Relaxed structures: Fd-3m Ge(110) on F-43m ZnSe(110)

1 cell of Ge(110) on 1 of ZnSe(110), with [1-10] along [1-10]; the film is strained by −0.2% and −0.2% in the plane and +0.3% along its normal. The learned potential PET-MAD placed the film on the substrate, for up to three pairs of terminations. DFT then relaxed up to 6 Å on each side of the interface, with the rest of the substrate held and the rest of the film rigid, and the same atoms of each slab alone.

The interface (Ge22H2Se10Zn10), relaxed in r2SCAN+rVV10:
44
Lattice="3.9914 0 0 0 5.6447 0 0 0 56" pbc="T T F"
Se 3.988 4.357 7.295
Zn 1.991 3.236 7.927
Zn 0.001 5.633 9.364
Se 1.995 1.408 9.465
Se 0.001 4.252 11.42
Zn 1.997 2.833 11.463
Zn 0 0 13.433
Se 1.996 1.411 13.433
Zn 1.996 2.822 15.429
Se 0 4.234 15.429
Zn 0 0 17.424
Se 1.996 1.411 17.424
Zn 1.996 2.822 19.42
Se 0 4.234 19.42
Zn 3.989 0.009 21.405
Se 1.994 1.415 21.423
Zn 1.992 2.845 23.415
Se 3.987 4.242 23.386
Se 1.988 1.357 25.393
Zn 3.984 5.521 25.488
Ge 3.983 4.037 27.365
Ge 1.988 2.638 27.532
Ge 1.986 1.082 29.435
Ge 3.982 5.313 29.445
Ge 1.986 2.508 31.437
Ge 3.981 3.921 31.45
Ge 1.987 1.098 33.445
Ge 3.982 5.328 33.445
Ge 1.986 2.505 35.451
Ge 3.983 3.92 35.451
Ge 1.987 1.098 37.457
Ge 3.982 5.328 37.457
Ge 1.986 2.505 39.463
Ge 3.983 3.92 39.463
Ge 1.987 1.098 41.469
Ge 3.982 5.328 41.469
Ge 1.989 2.504 43.473
Ge 3.985 3.92 43.472
Ge 1.99 1.099 45.478
Ge 3.986 5.327 45.477
Ge 1.99 2.525 47.454
Ge 3.986 3.905 47.454
H 1.994 1.611 48.693
H 3.988 4.817 48.695

The strained slab of Fd-3m Ge(110) alone (Ge22H2), relaxed in r2SCAN+rVV10:
24
Lattice="3.9914 0 0 0 5.6447 0 0 0 35.84" pbc="T T F"
Ge 1.975 2.235 7.124
Ge 3.97 3.468 7.901
Ge 1.978 1.119 9.404
Ge 3.974 5.325 9.457
Ge 1.979 2.48 11.454
Ge 3.975 3.903 11.484
Ge 1.983 1.091 13.483
Ge 3.978 5.321 13.483
Ge 1.982 2.499 15.489
Ge 3.978 3.914 15.489
Ge 1.983 1.091 17.495
Ge 3.978 5.321 17.495
Ge 1.982 2.499 19.501
Ge 3.978 3.914 19.501
Ge 1.983 1.091 21.507
Ge 3.978 5.321 21.507
Ge 1.985 2.498 23.511
Ge 3.981 3.914 23.51
Ge 1.986 1.093 25.515
Ge 3.981 5.321 25.514
Ge 1.986 2.518 27.492
Ge 3.981 3.898 27.492
H 1.989 1.604 28.73
H 3.984 4.811 28.733
